Relaxed structures from a DFT study of C (P63/mmc); graphitic structure, in shear on (0001) along [2-1-10]

They can include metastable forms, forms that only their symmetry keeps from distorting, and reference structures, such as a clean host or a free molecule. Many lattices were held, and may come from another functional.

The crystal (C), relaxed in r2SCAN+rVV10 with its shear strain held at 1.4% and its other strains free:
{"group": "C2/c", "cell": {"a": 2.455, "b": 4.252, "c": 6.668, "beta": 90.8}, "sites": [["C", "4e", 0, 0.0001, 0.25], ["C", "4e", 0, 0.3333, 0.75]]}

The crystal (C), relaxed in r2SCAN+rVV10 with its shear strain held at 3.5% and its other strains free:
{"group": "C2/c", "cell": {"a": 2.455, "b": 4.252, "c": 6.675, "beta": 92.0}, "sites": [["C", "4e", 0, 0.0012, 0.25], ["C", "4e", 0, 0.3321, 0.75]]}

The crystal (C), relaxed in r2SCAN+rVV10 with its shear strain held at 7% and its other strains free:
{"group": "C2/c", "cell": {"a": 2.455, "b": 4.253, "c": 6.699, "beta": 94.0}, "sites": [["C", "4e", 0, 0.0082, 0.25], ["C", "4e", 0, 0.3251, 0.75]]}

The crystal (C), relaxed in r2SCAN+rVV10 with its shear strain held at 14% and its other strains free:
{"group": "C2/c", "cell": {"a": 2.455, "b": 4.253, "c": 6.781, "beta": 97.91}, "sites": [["C", "4e", 0, 0.0256, 0.25], ["C", "4e", 0, 0.3077, 0.75]]}

The crystal (C), relaxed in r2SCAN+rVV10 with its shear strain held at 17.5% and its other strains free:
{"group": "C2/c", "cell": {"a": 2.455, "b": 4.253, "c": 6.825, "beta": 99.84}, "sites": [["C", "4e", 0, 0.0362, 0.25], ["C", "4e", 0, 0.2971, 0.75]]}

The crystal (C), relaxed in r2SCAN+rVV10 with its shear strain held at 8.75% and its other strains free:
{"group": "C2/c", "cell": {"a": 2.455, "b": 4.252, "c": 6.718, "beta": 94.98}, "sites": [["C", "4e", 0, 0.0102, 0.25], ["C", "4e", 0, 0.3231, 0.75]]}

The crystal (C), relaxed in r2SCAN+rVV10 with its shear strain held at 12.25% and its other strains free:
{"group": "C2/c", "cell": {"a": 2.455, "b": 4.253, "c": 6.759, "beta": 96.94}, "sites": [["C", "4e", 0, 0.0227, 0.25], ["C", "4e", 0, 0.3107, 0.75]]}

The crystal (C), relaxed in r2SCAN+rVV10 with its shear strain held at 11.37% and its other strains free:
{"group": "C2/c", "cell": {"a": 2.455, "b": 4.253, "c": 6.749, "beta": 96.45}, "sites": [["C", "4e", 0, 0.0215, 0.25], ["C", "4e", 0, 0.3118, 0.75]]}

The crystal (C), relaxed in r2SCAN+rVV10 with its shear strain held at 10.94% and its other strains free:
{"group": "C2/c", "cell": {"a": 2.455, "b": 4.253, "c": 6.743, "beta": 96.21}, "sites": [["C", "4e", 0, 0.0142, 0.25], ["C", "4e", 0, 0.3191, 0.75]]}

The crystal (C), relaxed in r2SCAN+rVV10 with its shear strain held at 10.06% and its other strains free:
{"group": "C2/c", "cell": {"a": 2.455, "b": 4.253, "c": 6.733, "beta": 95.72}, "sites": [["C", "4e", 0, 0.0122, 0.25], ["C", "4e", 0, 0.3211, 0.75]]}

The crystal (C), relaxed in r2SCAN+rVV10 with its shear strain held at 10.5% and its other strains free:
{"group": "C2/c", "cell": {"a": 2.455, "b": 4.253, "c": 6.738, "beta": 95.96}, "sites": [["C", "4e", 0, 0.0128, 0.25], ["C", "4e", 0, 0.3205, 0.75]]}

The crystal (C), relaxed in rev-vdW-DF2 with its shear strain held at 1.4% and its other strains free:
{"group": "C2/c", "cell": {"a": 2.465, "b": 4.27, "c": 6.656, "beta": 90.8}, "sites": [["C", "4e", 0, 0.0004, 0.25], ["C", "4e", 0, 0.3329, 0.75]]}

The crystal (C), relaxed in rev-vdW-DF2 with its shear strain held at 3.5% and its other strains free:
{"group": "C2/c", "cell": {"a": 2.465, "b": 4.27, "c": 6.66, "beta": 92.0}, "sites": [["C", "4e", 0, 0.0022, 0.25], ["C", "4e", 0, 0.3311, 0.75]]}

The crystal (C), relaxed in rev-vdW-DF2 with its shear strain held at 7% and its other strains free:
{"group": "C2/c", "cell": {"a": 2.465, "b": 4.27, "c": 6.686, "beta": 93.99}, "sites": [["C", "4e", 0, 0.0073, 0.25], ["C", "4e", 0, 0.326, 0.75]]}

The crystal (C), relaxed in rev-vdW-DF2 with its shear strain held at 10.5% and its other strains free:
{"group": "C2/c", "cell": {"a": 2.465, "b": 4.27, "c": 6.724, "beta": 95.96}, "sites": [["C", "4e", 0, 0.0163, 0.25], ["C", "4e", 0, 0.3171, 0.75]]}

The crystal (C), relaxed in rev-vdW-DF2 with its shear strain held at 14% and its other strains free:
{"group": "C2/c", "cell": {"a": 2.465, "b": 4.271, "c": 6.766, "beta": 97.91}, "sites": [["C", "4e", 0, 0.0267, 0.25], ["C", "4e", 0, 0.3066, 0.75]]}

The crystal (C), relaxed in rev-vdW-DF2 with its shear strain held at 17.5% and its other strains free:
{"group": "C2/c", "cell": {"a": 2.465, "b": 4.271, "c": 6.812, "beta": 99.84}, "sites": [["C", "4e", 0, 0.0381, 0.25], ["C", "4e", 0, 0.2952, 0.75]]}

The crystal (C), relaxed in rev-vdW-DF2 with its shear strain held at 8.75% and its other strains free:
{"group": "C2/c", "cell": {"a": 2.465, "b": 4.27, "c": 6.706, "beta": 94.98}, "sites": [["C", "4e", 0, 0.0114, 0.25], ["C", "4e", 0, 0.3219, 0.75]]}

The crystal (C), relaxed in optB88-vdW with its shear strain held at 1.4% and its other strains free:
{"group": "C2/c", "cell": {"a": 2.466, "b": 4.271, "c": 6.709, "beta": 90.8}, "sites": [["C", "4e", 0, 0.0003, 0.75], ["C", "4e", 0, 0.333, 0.25]]}

The crystal (C), relaxed in optB88-vdW with its shear strain held at 3.5% and its other strains free:
{"group": "C2/c", "cell": {"a": 2.466, "b": 4.271, "c": 6.716, "beta": 92.0}, "sites": [["C", "4e", 0, 0.0018, 0.25], ["C", "4e", 0, 0.3315, 0.75]]}

The crystal (C), relaxed in optB88-vdW with its shear strain held at 7% and its other strains free:
{"group": "C2/c", "cell": {"a": 2.466, "b": 4.271, "c": 6.742, "beta": 93.99}, "sites": [["C", "4e", 0, 0.0078, 0.75], ["C", "4e", 0, 0.3255, 0.25]]}

The crystal (C), relaxed in optB88-vdW with its shear strain held at 10.5% and its other strains free:
{"group": "C2/c", "cell": {"a": 2.466, "b": 4.271, "c": 6.777, "beta": 95.97}, "sites": [["C", "4e", 0, 0.0166, 0.75], ["C", "4e", 0, 0.3167, 0.25]]}

The crystal (C), relaxed in optB88-vdW with its shear strain held at 14% and its other strains free:
{"group": "C2/c", "cell": {"a": 2.465, "b": 4.271, "c": 6.817, "beta": 97.92}, "sites": [["C", "4e", 0, 0.0269, 0.75], ["C", "4e", 0, 0.3064, 0.25]]}

The crystal (C), relaxed in optB88-vdW with its shear strain held at 17.5% and its other strains free:
{"group": "C2/c", "cell": {"a": 2.465, "b": 4.271, "c": 6.86, "beta": 99.85}, "sites": [["C", "4e", 0, 0.0384, 0.25], ["C", "4e", 0, 0.2949, 0.75]]}

The crystal (C), relaxed in optB88-vdW with its shear strain held at 8.75% and its other strains free:
{"group": "C2/c", "cell": {"a": 2.466, "b": 4.271, "c": 6.756, "beta": 94.98}, "sites": [["C", "4e", 0, 0.0116, 0.75], ["C", "4e", 0, 0.3217, 0.25]]}

The crystal (C), relaxed in optB88-vdW with its shear strain held at 9.63% and its other strains free:
{"group": "C2/c", "cell": {"a": 2.466, "b": 4.271, "c": 6.766, "beta": 95.48}, "sites": [["C", "4e", 0, 0.0141, 0.25], ["C", "4e", 0, 0.3192, 0.75]]}
